Relaxed structures from a DFT study of SiI2 adsorbed on Si-terminated TaSi2(10-12)

They can include metastable forms and reference structures, such as a clean host or a free molecule. Learned potentials proposed many of the starting structures, and made any amorphous part.

A slab (I2Si61Ta27), relaxed in rev-vdW-DF2 with the first 45 atoms held:
90
Lattice="14.3049 0 0 -4.6427 10.6756 0 0 0 25" pbc="T T F"
Si 10.787 1.638 6
Si 6.519 2.264 6.038
Si -0.298 5.197 6
Si 9.74 5.822 6.038
Si 2.923 8.755 6
Si -1.344 9.381 6.038
Si 13.721 0.529 6.488
Si 2.636 4.087 6.488
Si 5.857 7.646 6.488
Ta 8.317 0.564 6.88
Si 4.068 1.101 6.86
Ta 11.538 4.123 6.88
Si 7.289 4.66 6.86
Ta 0.454 7.681 6.88
Si 10.509 8.218 6.86
Ta 0.257 3.004 7.31
Ta 3.478 6.563 7.31
Ta 6.698 10.121 7.31
Ta 1.67 0.107 7.74
Ta 4.891 3.665 7.74
Ta 8.112 7.224 7.74
Si 9.069 3.049 7.759
Si -2.015 6.607 7.759
Si 1.205 10.166 7.759
Si 12.182 1.921 8.132
Si 1.098 5.48 8.132
Si 4.319 9.038 8.132
Si 6.761 2.045 8.581
Si 2.493 2.671 8.62
Si 9.981 5.604 8.581
Si 5.714 6.229 8.62
Si -1.103 9.162 8.581
Si 8.935 9.788 8.62
Si 9.695 0.936 9.069
Si -1.389 4.494 9.069
Si 1.831 8.053 9.069
Si 0.042 1.508 9.442
Si 3.263 5.067 9.442
Si 6.483 8.625 9.442
Ta 4.291 0.971 9.461
Ta 7.512 4.53 9.461
Ta 10.733 8.088 9.461
Ta 10.536 3.411 9.891
Ta -0.548 6.97 9.891
Ta 2.672 10.528 9.891
Ta 11.958 0.509 10.307
Si 5.043 3.442 10.303
Ta 0.863 4.068 10.29
Si 8.25 7.004 10.297
Ta 4.079 7.63 10.299
Si -2.804 10.569 10.302
Si 8.183 2.322 10.7
Si 11.411 5.87 10.695
Si 0.307 9.442 10.696
Si 12.769 3.073 11.146
Si 2.708 2.467 11.248
Si 5.925 6.024 11.224
Si 1.697 6.631 11.167
Si 4.915 10.19 11.173
Si 9.151 9.573 11.303
Si 5.648 1.372 11.716
Si 8.875 4.924 11.715
Si -2.244 8.48 11.77
Ta 0.289 1.432 12.003
Ta 3.516 4.963 12.025
Ta 6.728 8.527 12.014
Si 10.407 1.9 12.214
Si -0.667 5.469 12.177
Si 2.534 9.018 12.188
Ta 3.344 0.243 12.365
Ta 6.52 3.808 12.379
Ta 9.738 7.314 12.39
Ta 7.896 0.857 12.813
Ta 0.048 8.017 12.832
Si 1.143 3.819 12.928
Ta 11.161 4.473 12.858
Si 4.365 7.356 12.948
Si 12.204 0.261 12.965
Si 4.139 2.664 13.248
Si 7.292 6.243 13.256
Si -3.636 9.99 13.306
Si 12.857 2.684 13.539
Si 8.783 3.188 13.524
Si 1.675 6.191 13.57
Si 4.858 9.7 13.575
Si 1.008 10.411 13.609
Si -2.218 6.853 13.678
Si 10.336 8.204 14.71
I 9.955 4.279 15.557
I 9.842 8.33 17.113

A slab (I2Si61Ta27), relaxed in rev-vdW-DF2 with the first 45 atoms held:
90
Lattice="14.3049 0 0 -4.6427 10.6756 0 0 0 25" pbc="T T F"
Si 10.787 1.638 6
Si 6.519 2.264 6.038
Si -0.298 5.197 6
Si 9.74 5.822 6.038
Si 2.923 8.755 6
Si -1.344 9.381 6.038
Si 13.721 0.529 6.488
Si 2.636 4.087 6.488
Si 5.857 7.646 6.488
Ta 8.317 0.564 6.88
Si 4.068 1.101 6.86
Ta 11.538 4.123 6.88
Si 7.289 4.66 6.86
Ta 0.454 7.681 6.88
Si 10.509 8.218 6.86
Ta 0.257 3.004 7.31
Ta 3.478 6.563 7.31
Ta 6.698 10.121 7.31
Ta 1.67 0.107 7.74
Ta 4.891 3.665 7.74
Ta 8.112 7.224 7.74
Si 9.069 3.049 7.759
Si -2.015 6.607 7.759
Si 1.205 10.166 7.759
Si 12.182 1.921 8.132
Si 1.098 5.48 8.132
Si 4.319 9.038 8.132
Si 6.761 2.045 8.581
Si 2.493 2.671 8.62
Si 9.981 5.604 8.581
Si 5.714 6.229 8.62
Si -1.103 9.162 8.581
Si 8.935 9.788 8.62
Si 9.695 0.936 9.069
Si -1.389 4.494 9.069
Si 1.831 8.053 9.069
Si 0.042 1.508 9.442
Si 3.263 5.067 9.442
Si 6.483 8.625 9.442
Ta 4.291 0.971 9.461
Ta 7.512 4.53 9.461
Ta 10.733 8.088 9.461
Ta 10.536 3.411 9.891
Ta -0.548 6.97 9.891
Ta 2.672 10.528 9.891
Ta 11.951 0.508 10.3
Si 5.029 3.433 10.292
Ta 0.858 4.071 10.29
Ta 4.076 7.619 10.308
Si -2.815 10.558 10.31
Si 8.275 7.017 10.357
Si 8.191 2.324 10.7
Si 11.417 5.867 10.685
Si 0.322 9.443 10.694
Si 12.771 3.063 11.145
Si 5.983 6.034 11.163
Si 1.699 6.619 11.158
Si 9.159 9.578 11.22
Si 4.915 10.178 11.172
Si 2.688 2.458 11.261
Si 5.639 1.342 11.712
Si 8.864 4.953 11.749
Si -2.166 8.472 11.685
Ta 0.276 1.398 12.03
Ta 3.524 4.953 12.035
Ta 6.708 8.513 12.03
Si 10.401 1.934 12.232
Si -0.694 5.476 12.197
Si 2.525 9.038 12.2
Ta 6.487 3.766 12.35
Ta 3.323 0.227 12.38
Ta 9.861 7.378 12.385
Ta 7.902 0.856 12.808
Ta 0.067 8.02 12.838
Si 12.156 0.286 12.946
Si 1.135 3.859 12.924
Ta 11.145 4.498 12.876
Si 4.364 7.382 12.962
Si 4.143 2.631 13.242
Si -3.663 9.791 13.198
Si 12.86 2.712 13.543
Si 8.73 3.197 13.534
Si 6.44 6.078 13.55
Si 1.778 6.275 13.573
Si -2.163 6.921 13.638
Si 4.909 9.751 13.607
Si 0.998 10.421 13.622
Si 8.098 7.689 14.152
I 9.905 4.298 15.547
I 7.689 8.666 16.408

A slab (I2Si61Ta27), relaxed in rev-vdW-DF2 with the first 45 atoms held:
90
Lattice="14.3049 0 0 -4.6427 10.6756 0 0 0 25" pbc="T T F"
Si 10.787 1.638 6
Si 6.519 2.264 6.038
Si -0.298 5.197 6
Si 9.74 5.822 6.038
Si 2.923 8.755 6
Si -1.344 9.381 6.038
Si 13.721 0.529 6.488
Si 2.636 4.087 6.488
Si 5.857 7.646 6.488
Ta 8.317 0.564 6.88
Si 4.068 1.101 6.86
Ta 11.538 4.123 6.88
Si 7.289 4.66 6.86
Ta 0.454 7.681 6.88
Si 10.509 8.218 6.86
Ta 0.257 3.004 7.31
Ta 3.478 6.563 7.31
Ta 6.698 10.121 7.31
Ta 1.67 0.107 7.74
Ta 4.891 3.665 7.74
Ta 8.112 7.224 7.74
Si 9.069 3.049 7.759
Si -2.015 6.607 7.759
Si 1.205 10.166 7.759
Si 12.182 1.921 8.132
Si 1.098 5.48 8.132
Si 4.319 9.038 8.132
Si 6.761 2.045 8.581
Si 2.493 2.671 8.62
Si 9.981 5.604 8.581
Si 5.714 6.229 8.62
Si -1.103 9.162 8.581
Si 8.935 9.788 8.62
Si 9.695 0.936 9.069
Si -1.389 4.494 9.069
Si 1.831 8.053 9.069
Si 0.042 1.508 9.442
Si 3.263 5.067 9.442
Si 6.483 8.625 9.442
Ta 4.291 0.971 9.461
Ta 7.512 4.53 9.461
Ta 10.733 8.088 9.461
Ta 10.536 3.411 9.891
Ta -0.548 6.97 9.891
Ta 2.672 10.528 9.891
Ta 11.939 0.518 10.294
Si 5.043 3.445 10.309
Ta 0.868 4.071 10.311
Si 8.262 6.995 10.309
Ta 4.087 7.63 10.3
Si -2.79 10.567 10.333
Si 8.177 2.338 10.693
Si 11.392 5.889 10.698
Si 0.304 9.449 10.711
Si 12.773 3.08 11.172
Si 1.702 6.636 11.161
Si 9.118 9.557 11.184
Si 4.915 10.184 11.154
Si 2.703 2.439 11.251
Si 5.925 6.023 11.267
Si 5.65 1.376 11.697
Si 8.865 4.921 11.719
Si -2.222 8.497 11.744
Ta 0.263 1.401 12.016
Ta 3.514 4.965 12.019
Ta 6.727 8.523 12.022
Si 10.402 1.921 12.196
Si -0.679 5.452 12.19
Si 2.517 9.043 12.188
Ta 6.543 3.793 12.389
Ta 9.754 7.354 12.389
Ta 3.309 0.245 12.493
Ta 7.928 0.917 12.815
Ta 11.127 4.452 12.835
Ta 0.059 7.984 12.847
Si 12.205 0.253 12.932
Si 4.333 7.4 12.942
Si 1.136 3.756 12.967
Si 4.157 2.717 13.222
Si 7.374 6.226 13.249
Si -3.864 9.798 13.201
Si 1.637 6.093 13.545
Si 12.728 2.613 13.578
Si 8.865 3.312 13.617
Si -2.242 6.813 13.553
Si 4.95 9.795 13.556
Si 1.086 10.495 13.657
Si 0.008 8.952 15.178
I -1.897 10.656 15.559
I 1.009 8.473 17.397

A slab (I2Si61Ta27), relaxed in rev-vdW-DF2 with the first 45 atoms held:
90
Lattice="14.3049 0 0 -4.6427 10.6756 0 0 0 25" pbc="T T F"
Si 10.787 1.638 6
Si 6.519 2.264 6.038
Si -0.298 5.197 6
Si 9.74 5.822 6.038
Si 2.923 8.755 6
Si -1.344 9.381 6.038
Si 13.721 0.529 6.488
Si 2.636 4.087 6.488
Si 5.857 7.646 6.488
Ta 8.317 0.564 6.88
Si 4.068 1.101 6.86
Ta 11.538 4.123 6.88
Si 7.289 4.66 6.86
Ta 0.454 7.681 6.88
Si 10.509 8.218 6.86
Ta 0.257 3.004 7.31
Ta 3.478 6.563 7.31
Ta 6.698 10.121 7.31
Ta 1.67 0.107 7.74
Ta 4.891 3.665 7.74
Ta 8.112 7.224 7.74
Si 9.069 3.049 7.759
Si -2.015 6.607 7.759
Si 1.205 10.166 7.759
Si 12.182 1.921 8.132
Si 1.098 5.48 8.132
Si 4.319 9.038 8.132
Si 6.761 2.045 8.581
Si 2.493 2.671 8.62
Si 9.981 5.604 8.581
Si 5.714 6.229 8.62
Si -1.103 9.162 8.581
Si 8.935 9.788 8.62
Si 9.695 0.936 9.069
Si -1.389 4.494 9.069
Si 1.831 8.053 9.069
Si 0.042 1.508 9.442
Si 3.263 5.067 9.442
Si 6.483 8.625 9.442
Ta 4.291 0.971 9.461
Ta 7.512 4.53 9.461
Ta 10.733 8.088 9.461
Ta 10.536 3.411 9.891
Ta -0.548 6.97 9.891
Ta 2.672 10.528 9.891
Ta 11.949 0.501 10.288
Si 5.058 3.443 10.325
Ta 0.858 4.075 10.299
Si 8.273 7.011 10.306
Ta 4.09 7.631 10.299
Si -2.82 10.555 10.308
Si 8.168 2.323 10.702
Si 11.404 5.878 10.686
Si 0.315 9.444 10.692
Si 2.671 2.427 11.189
Si 12.783 3.075 11.167
Si 1.687 6.644 11.171
Si 9.15 9.575 11.247
Si 4.906 10.191 11.165
Si 5.896 6.004 11.315
Si 5.638 1.361 11.737
Si 8.852 4.904 11.732
Si -2.199 8.478 11.707
Ta 0.281 1.399 12.026
Ta 3.481 4.958 12.013
Ta 6.729 8.546 12.011
Si 10.441 1.904 12.191
Si -0.682 5.474 12.2
Si 2.519 9.036 12.205
Ta 3.324 0.217 12.379
Ta 9.802 7.347 12.357
Ta 6.501 3.77 12.464
Ta 7.917 0.894 12.823
Ta 11.147 4.476 12.817
Ta 0.051 8.029 12.834
Si 12.227 0.249 12.935
Si 1.127 3.817 12.941
Si 4.294 7.382 12.943
Si 3.993 2.646 13.198
Si 7.503 6.387 13.243
Si -3.707 9.779 13.235
Si 12.764 2.641 13.566
Si 8.868 3.243 13.615
Si 1.653 6.183 13.577
Si -2.208 6.859 13.613
Si 4.911 9.759 13.577
Si 1.017 10.422 13.633
Si 8.19 5.038 15.013
I 5.78 4.062 15.435
I 9.238 5.765 17.151

A slab (I2Si61Ta27), relaxed in rev-vdW-DF2 with the first 45 atoms held:
90
Lattice="14.3049 0 0 -4.6427 10.6756 0 0 0 25" pbc="T T F"
Si 10.787 1.638 6
Si 6.519 2.264 6.038
Si -0.298 5.197 6
Si 9.74 5.822 6.038
Si 2.923 8.755 6
Si -1.344 9.381 6.038
Si 13.721 0.529 6.488
Si 2.636 4.087 6.488
Si 5.857 7.646 6.488
Ta 8.317 0.564 6.88
Si 4.068 1.101 6.86
Ta 11.538 4.123 6.88
Si 7.289 4.66 6.86
Ta 0.454 7.681 6.88
Si 10.509 8.218 6.86
Ta 0.257 3.004 7.31
Ta 3.478 6.563 7.31
Ta 6.698 10.121 7.31
Ta 1.67 0.107 7.74
Ta 4.891 3.665 7.74
Ta 8.112 7.224 7.74
Si 9.069 3.049 7.759
Si -2.015 6.607 7.759
Si 1.205 10.166 7.759
Si 12.182 1.921 8.132
Si 1.098 5.48 8.132
Si 4.319 9.038 8.132
Si 6.761 2.045 8.581
Si 2.493 2.671 8.62
Si 9.981 5.604 8.581
Si 5.714 6.229 8.62
Si -1.103 9.162 8.581
Si 8.935 9.788 8.62
Si 9.695 0.936 9.069
Si -1.389 4.494 9.069
Si 1.831 8.053 9.069
Si 0.042 1.508 9.442
Si 3.263 5.067 9.442
Si 6.483 8.625 9.442
Ta 4.291 0.971 9.461
Ta 7.512 4.53 9.461
Ta 10.733 8.088 9.461
Ta 10.536 3.411 9.891
Ta -0.548 6.97 9.891
Ta 2.672 10.528 9.891
Ta 11.946 0.516 10.305
Si 5.048 3.449 10.311
Ta 0.867 4.076 10.301
Si 8.262 6.998 10.306
Ta 4.085 7.635 10.3
Si -2.813 10.558 10.311
Si 8.175 2.326 10.697
Si 11.397 5.871 10.694
Si 0.314 9.456 10.695
Si 1.697 6.637 11.149
Si 12.777 3.082 11.179
Si 9.141 9.578 11.231
Si 4.915 10.2 11.172
Si 2.698 2.466 11.265
Si 5.92 6.023 11.263
Si 5.654 1.374 11.703
Si 8.866 4.921 11.717
Si -2.193 8.464 11.732
Ta 0.288 1.413 12.022
Ta 3.507 4.963 12.025
Ta 6.736 8.531 12.022
Si 10.401 1.914 12.207
Si -0.701 5.503 12.22
Si 2.537 9.048 12.199
Ta 3.325 0.24 12.382
Ta 6.545 3.795 12.384
Ta 9.753 7.358 12.376
Ta 7.909 0.908 12.841
Ta 11.126 4.453 12.831
Si 1.091 3.818 12.949
Si 4.35 7.392 12.936
Ta 0.096 8.052 12.866
Si 12.222 0.251 12.952
Si 4.159 2.667 13.24
Si 7.379 6.233 13.239
Si -3.751 9.811 13.218
Si 1.686 6.167 13.534
Si 12.728 2.606 13.583
Si 8.856 3.305 13.612
Si -2.342 6.807 13.649
Si 4.906 9.764 13.578
Si 1.003 10.472 13.622
Si -0.727 7.766 15.263
I -0.206 5.788 16.698
I -1.895 9.411 16.72

A slab (I2Si61Ta27), relaxed in rev-vdW-DF2 with the first 45 atoms held:
90
Lattice="14.3049 0 0 -4.6427 10.6756 0 0 0 25" pbc="T T F"
Si 10.787 1.638 6
Si 6.519 2.264 6.038
Si -0.298 5.197 6
Si 9.74 5.822 6.038
Si 2.923 8.755 6
Si -1.344 9.381 6.038
Si 13.721 0.529 6.488
Si 2.636 4.087 6.488
Si 5.857 7.646 6.488
Ta 8.317 0.564 6.88
Si 4.068 1.101 6.86
Ta 11.538 4.123 6.88
Si 7.289 4.66 6.86
Ta 0.454 7.681 6.88
Si 10.509 8.218 6.86
Ta 0.257 3.004 7.31
Ta 3.478 6.563 7.31
Ta 6.698 10.121 7.31
Ta 1.67 0.107 7.74
Ta 4.891 3.665 7.74
Ta 8.112 7.224 7.74
Si 9.069 3.049 7.759
Si -2.015 6.607 7.759
Si 1.205 10.166 7.759
Si 12.182 1.921 8.132
Si 1.098 5.48 8.132
Si 4.319 9.038 8.132
Si 6.761 2.045 8.581
Si 2.493 2.671 8.62
Si 9.982 5.604 8.581
Si 5.714 6.229 8.62
Si -1.103 9.162 8.581
Si 8.935 9.788 8.62
Si 9.695 0.936 9.069
Si -1.389 4.494 9.069
Si 1.831 8.053 9.069
Si 0.042 1.508 9.442
Si 3.263 5.067 9.442
Si 6.483 8.625 9.442
Ta 4.291 0.971 9.461
Ta 7.512 4.53 9.461
Ta 10.733 8.088 9.461
Ta 10.536 3.411 9.891
Ta -0.548 6.97 9.891
Ta 2.672 10.528 9.891
Ta 11.949 0.517 10.306
Si 5.045 3.441 10.31
Ta 0.866 4.067 10.303
Si 8.252 6.999 10.305
Ta 4.081 7.631 10.295
Si -2.813 10.558 10.31
Si 8.175 2.332 10.7
Si 11.401 5.866 10.727
Si 0.314 9.449 10.695
Si 12.776 3.088 11.175
Si 5.921 6.021 11.233
Si 1.699 6.636 11.169
Si 9.144 9.575 11.219
Si 4.912 10.192 11.169
Si 2.71 2.46 11.255
Si 5.642 1.366 11.722
Si 8.875 4.944 11.723
Si -2.209 8.474 11.729
Ta 0.292 1.413 12.018
Ta 3.516 4.966 12.021
Ta 6.723 8.526 12.014
Si 10.433 1.882 12.196
Si -0.658 5.463 12.201
Si 2.547 9.03 12.196
Ta 3.325 0.233 12.394
Ta 6.536 3.805 12.393
Ta 9.755 7.378 12.407
Ta 7.906 0.876 12.829
Ta 0.077 8.038 12.826
Si 1.154 3.815 12.948
Ta 11.141 4.456 12.907
Si 4.357 7.363 12.939
Si 12.239 0.208 12.965
Si -3.731 9.836 13.209
Si 4.136 2.67 13.259
Si 7.324 6.253 13.254
Si 8.836 3.206 13.498
Si 12.771 2.584 13.554
Si 1.689 6.195 13.569
Si -2.126 6.882 13.641
Si 4.872 9.72 13.572
Si 1.01 10.415 13.616
Si 10.178 7.347 14.896
I 10.464 4.827 15.801
I 9.89 8.789 16.901
